Relaxed structures: P42/mnm TiO2(100) on Pnma TlF3(010)

2 cells of TiO2(100) on 1 of TlF3(010), with [010] along [001]; the film is strained by +2.3% and +1.1% in the plane and −2.1% along its normal. The learned potential PET-MAD placed the film on the substrate, for up to three pairs of terminations. DFT then relaxed up to 6 Å on each side of the interface, with the rest of the substrate held and the rest of the film rigid, and the same atoms of each slab alone.

The interface (36 F, 32 O, 16 Ti and 12 Tl atoms), relaxed in r2SCAN+rVV10:
96
Lattice="4.6944 0 0 0 5.9788 0 0 0 51.84" pbc="T T F"
F 3.861 0.972 6.758
F 3.186 3.962 6.755
F 1.648 0.248 7.871
F 0.702 3.237 7.876
Tl 2.62 2.244 8.022
Tl 4.426 5.232 8.024
F 3.937 0.983 9.358
F 3.105 3.977 9.358
F 1.609 2.034 10.223
F 0.74 5.021 10.223
Tl 0.202 0.774 11.522
F 4.123 2.785 11.537
Tl 2.146 3.764 11.522
F 2.919 5.774 11.539
F 1.638 2.001 12.797
F 0.709 4.99 12.797
F 3.986 0.988 13.716
F 3.056 3.978 13.716
F 1.782 0.183 14.996
Tl 2.546 2.21 14.996
F 0.565 3.172 14.996
Tl 4.495 5.199 14.996
F 3.986 0.988 16.276
F 3.056 3.978 16.276
F 1.638 2.001 17.195
F 0.709 4.99 17.195
Tl 0.199 0.78 18.474
F 4.129 2.807 18.474
Tl 2.148 3.769 18.474
F 2.912 5.796 18.474
F 1.638 2.001 19.754
F 0.709 4.99 19.754
F 3.986 0.988 20.673
F 3.056 3.978 20.673
F 1.768 0.225 22.018
Tl 2.566 2.228 21.965
F 0.583 3.182 22
Tl 4.503 5.195 21.957
F 4.054 1.016 23.179
F 3.025 4.014 23.175
F 1.713 2.045 24.319
F 0.693 4.971 24.284
F 4.107 2.846 25.205
F 2.931 5.81 25.206
Tl 0.18 0.839 25.372
Tl 2.219 3.835 25.57
F 1.061 5.353 26.927
F 1.219 2.419 26.995
O 3.794 0.977 27.401
O 3.562 3.962 27.516
Ti 4.337 2.491 28.392
Ti 4.335 5.44 28.43
O 0.661 0.956 29.332
O 0.687 3.961 29.253
O 2.99 2.44 29.709
O 2.98 5.47 29.715
Ti 2.017 0.976 30.599
Ti 2.023 3.96 30.645
O 1.211 2.479 31.541
O 1.213 5.433 31.546
O 3.551 3.955 31.945
O 3.556 0.966 31.968
Ti 4.396 2.456 32.874
Ti 4.396 5.446 32.874
O 0.583 0.965 33.785
O 0.583 3.955 33.785
O 2.928 2.464 34.209
O 2.928 5.453 34.209
Ti 2.048 0.963 35.12
Ti 2.048 3.953 35.12
O 1.168 2.455 36.033
O 1.168 5.445 36.033
O 3.518 0.958 36.453
O 3.518 3.947 36.453
Ti 4.396 2.456 37.367
Ti 4.396 5.446 37.367
O 0.583 0.965 38.278
O 0.583 3.955 38.278
O 2.928 2.464 38.702
O 2.928 5.453 38.702
Ti 2.048 0.963 39.613
Ti 2.048 3.953 39.613
O 1.228 2.462 40.533
O 1.228 5.452 40.533
O 3.569 0.968 40.965
O 3.569 3.957 40.965
Ti 4.354 2.462 41.874
Ti 4.354 5.452 41.874
O 0.681 0.966 42.777
O 0.681 3.955 42.777
O 3.15 2.464 43.272
O 3.15 5.454 43.272
Ti 1.951 0.96 44.082
Ti 1.951 3.95 44.082
O 1.49 2.459 45.057
O 1.49 5.449 45.057

The strained slab of P42/mnm TiO2(100) alone (32 O and 16 Ti atoms), relaxed in r2SCAN+rVV10:
48
Lattice="4.6944 0 0 0 5.9788 0 0 0 30.72" pbc="T T F"
O 3.876 0.975 6.547
O 3.876 3.964 6.547
Ti 4.336 2.469 7.52
Ti 4.336 5.458 7.52
O 0.824 0.976 8.344
O 0.824 3.966 8.344
O 3.063 2.47 8.83
O 3.063 5.459 8.83
Ti 2.048 0.974 9.729
Ti 2.049 3.964 9.728
O 1.255 2.47 10.641
O 1.255 5.459 10.641
O 3.606 0.976 11.072
O 3.606 3.965 11.072
Ti 4.434 2.466 11.99
Ti 4.434 5.455 11.99
O 0.621 0.975 12.901
O 0.621 3.965 12.901
O 2.966 2.474 13.325
O 2.966 5.463 13.325
Ti 2.086 0.973 14.236
Ti 2.086 3.962 14.236
O 1.206 2.465 15.149
O 1.206 5.455 15.149
O 3.556 0.968 15.569
O 3.556 3.957 15.569
Ti 4.434 2.466 16.483
Ti 4.434 5.455 16.483
O 0.621 0.975 17.394
O 0.621 3.965 17.394
O 2.966 2.474 17.818
O 2.966 5.463 17.818
Ti 2.086 0.973 18.729
Ti 2.086 3.962 18.729
O 1.266 2.472 19.649
O 1.266 5.462 19.649
O 3.607 0.978 20.081
O 3.607 3.967 20.081
Ti 4.392 2.472 20.99
Ti 4.392 5.461 20.99
O 0.719 0.976 21.893
O 0.719 3.965 21.893
O 3.188 2.474 22.388
O 3.188 5.464 22.388
Ti 1.989 0.97 23.198
Ti 1.989 3.959 23.198
O 1.527 2.469 24.173
O 1.527 5.459 24.173
